Relaxed point defects in Hf2ZrN2 (R-3m)

Each is one defect in a periodic cell, named by the atoms that it adds and removes. Nearby atoms may have rearranged, and its site needn't be the most stable one. Unless it was free, the lattice is the bulk crystal's, which may come from another functional.

One N vacancy (Hf24N23Zr12), relaxed in r2SCAN:
59
Lattice="4.8449 -8.3917 0 1.615 6.5269 7.7892 -9.6899 -5.5945 0" pbc="T T T"
Zr -3.236 -11.185 0.008
Zr -4.833 -8.385 0.005
Zr 1.603 -8.386 0.01
Zr -6.46 -5.601 0.008
Zr 3.228 -5.598 0.003
Zr -4.835 -2.792 0.012
Zr -1.616 -2.811 0.01
Zr 1.611 -2.797 0.003
Zr 0.001 0.001 0.002
N -4.845 -12.124 1.328
N -6.465 -9.327 1.331
N -3.237 -9.332 1.342
N 0.006 -9.33 1.34
N -8.077 -6.525 1.328
N -4.855 -6.529 1.342
N 1.631 -6.529 1.337
N -6.46 -3.73 1.33
N -3.232 -3.722 1.34
N 0.006 -3.715 1.337
N -1.609 -0.929 1.328
Hf -4.852 -10.258 2.622
Hf -1.616 -10.243 2.599
Hf -6.465 -7.464 2.622
Hf -3.27 -7.482 2.645
Hf 0.035 -7.477 2.649
Hf -8.073 -4.661 2.631
Hf -4.834 -4.669 2.599
Hf 1.601 -4.67 2.603
Hf -1.613 -4.623 2.649
Hf -3.222 -1.86 2.626
Hf -0.001 -1.858 2.625
Hf -1.61 0.928 2.625
Hf -1.614 -8.391 5.163
Hf -3.229 -5.594 5.163
Hf -0.001 -5.595 5.177
Hf 3.228 -5.598 5.166
Hf -4.84 -2.794 5.164
Hf -1.615 -2.793 5.159
Hf 1.611 -2.797 5.166
Hf 4.842 -2.799 5.162
Hf -3.226 -0.003 5.159
Hf -0.004 -0.002 5.193
Hf 3.229 -0.005 5.161
Hf 1.611 2.799 5.161
N 1.631 -0.939 6.446
N 0.002 1.882 6.446
N -1.619 -6.529 6.453
N -3.229 -3.732 6.457
N -0.006 -3.727 6.458
N 3.236 -3.726 6.459
N -4.846 -0.931 6.457
N -1.63 -0.941 6.454
N 4.849 -0.936 6.463
N -3.231 1.859 6.458
N 3.225 1.862 6.453
N 1.614 4.667 6.463
Zr 0.002 -1.902 7.755
Zr -1.646 0.953 7.755
Zr 1.649 0.952 7.757
